Relaxed structures: InAs/In0.75Al0.0625Ga0.1875As0.875Sb0.125 on InAs(001)

Each layer is strained to the substrate's lattice, and an alloy is one quasirandom cell.

Bulk In0.75Al0.0625Ga0.1875As0.875Sb0.125, strained in its (001) plane (1 Al, 14 As, 3 Ga, 12 In and 2 Sb atoms), relaxed in r2SCAN+rVV10:
32
Lattice="8.6069 0 0 0 8.6069 0 0 0 11.955" pbc="T T T"
In 8.581 4.326 0.771
In 8.602 8.583 0.796
In 4.32 4.415 0.861
Ga 4.304 8.497 0.883
As 2.241 8.579 2.214
As 2.136 4.311 2.295
As 6.36 8.492 2.297
As 6.458 4.417 2.383
In 2.209 2.11 3.737
In 6.393 2.133 3.762
In 2.187 6.48 3.769
Ga 6.412 6.475 3.782
As 8.515 6.487 5.092
As 0.011 2.125 5.17
As 4.38 6.469 5.289
As 4.285 2.14 5.37
In 0.067 4.337 6.595
Al 4.227 4.32 6.625
Ga 4.312 8.594 6.695
In 8.59 8.577 6.665
As 2.246 4.339 8.099
Sb 6.371 4.317 8.147
As 2.234 8.583 8.074
As 6.368 8.584 8.099
In 2.138 2.14 9.602
In 6.509 2.038 9.696
In 2.203 6.483 9.677
In 6.408 6.561 9.771
As 0.03 2.135 11.213
As 0.022 6.472 11.179
As 4.282 6.57 11.318
Sb 4.309 2.048 11.353

A superlattice of the two layers (1 Al, 46 As, 5 Ga, 42 In and 2 Sb atoms), relaxed in r2SCAN:
96
Lattice="8.6069 0 0 0 8.6069 0 0 0 36.1924" pbc="T T T"
In 4.334 4.327 0.748
In 8.58 4.313 0.725
In 4.33 8.579 0.746
In 8.582 8.596 0.763
As 2.148 4.322 2.236
As 6.462 4.3 2.296
As 2.156 8.587 2.251
As 6.451 8.606 2.306
In 2.153 2.154 3.761
In 6.453 2.152 3.82
In 2.149 6.451 3.798
In 6.458 6.451 3.819
As 0.015 2.15 5.319
As 4.288 2.152 5.322
As 0.006 6.454 5.334
As 4.297 6.453 5.33
In 0.004 0.002 6.854
In 4.297 0 6.855
In 0.004 4.298 6.852
In 4.298 4.3 6.853
As 6.456 0 8.38
As 2.15 4.303 8.381
As 6.455 4.302 8.374
As 2.149 8.605 8.387
In 2.148 2.154 9.907
In 6.455 2.154 9.906
In 2.147 6.451 9.91
In 6.456 6.451 9.909
As -0.001 2.163 11.435
As 4.3 2.154 11.426
As 0.001 6.443 11.445
As 4.299 6.45 11.433
In 0.003 0.005 12.947
In 4.295 0.002 12.948
In 0.003 4.298 12.993
In 4.295 4.299 12.961
As 2.147 0.015 14.48
As 6.454 0.005 14.455
As 2.166 4.289 14.524
As 6.435 4.297 14.498
In 6.43 2.132 16.008
In 2.162 6.476 16.006
In 6.437 6.474 15.988
In 2.171 2.131 16.064
As 8.576 2.156 17.537
As 8.594 6.449 17.493
As 4.308 6.555 17.548
As 4.33 2.049 17.603
In 4.321 4.324 18.99
In 8.57 4.323 19.046
Ga 4.328 8.577 18.991
In 8.563 8.586 19.024
As 2.263 8.605 20.353
As 2.168 4.298 20.484
As 6.325 8.515 20.497
As 6.414 4.404 20.587
In 2.216 2.103 21.932
In 2.213 6.497 21.921
In 6.383 2.137 21.98
Ga 6.374 6.479 21.965
As 8.518 6.492 23.243
As 0.015 2.126 23.367
As 4.367 6.475 23.495
As 4.277 2.139 23.584
Al 4.221 4.323 24.828
In 0.067 4.351 24.78
Ga 4.309 8.595 24.906
In 8.59 8.568 24.852
As 2.242 4.344 26.3
Sb 6.37 4.322 26.346
As 2.231 8.582 26.278
As 6.371 8.583 26.303
In 2.148 2.142 27.804
In 6.507 2.039 27.902
In 2.212 6.484 27.884
In 6.407 6.563 27.983
As 0.037 2.133 29.407
As 0.029 6.475 29.375
As 4.283 6.572 29.546
Sb 4.309 2.047 29.579
In 8.589 4.326 30.911
In 0.017 8.583 30.948
In 4.324 4.417 31.052
Ga 4.301 8.495 31.083
As 2.226 8.575 32.427
As 2.116 4.316 32.465
As 6.494 4.417 32.542
As 6.396 8.489 32.456
In 2.169 2.134 33.934
In 6.444 2.129 33.915
Ga 6.472 6.475 33.944
In 2.14 6.457 33.981
As 8.604 2.132 35.429
As 4.415 6.451 35.365
As 8.498 6.475 35.39
As 4.313 2.151 35.455
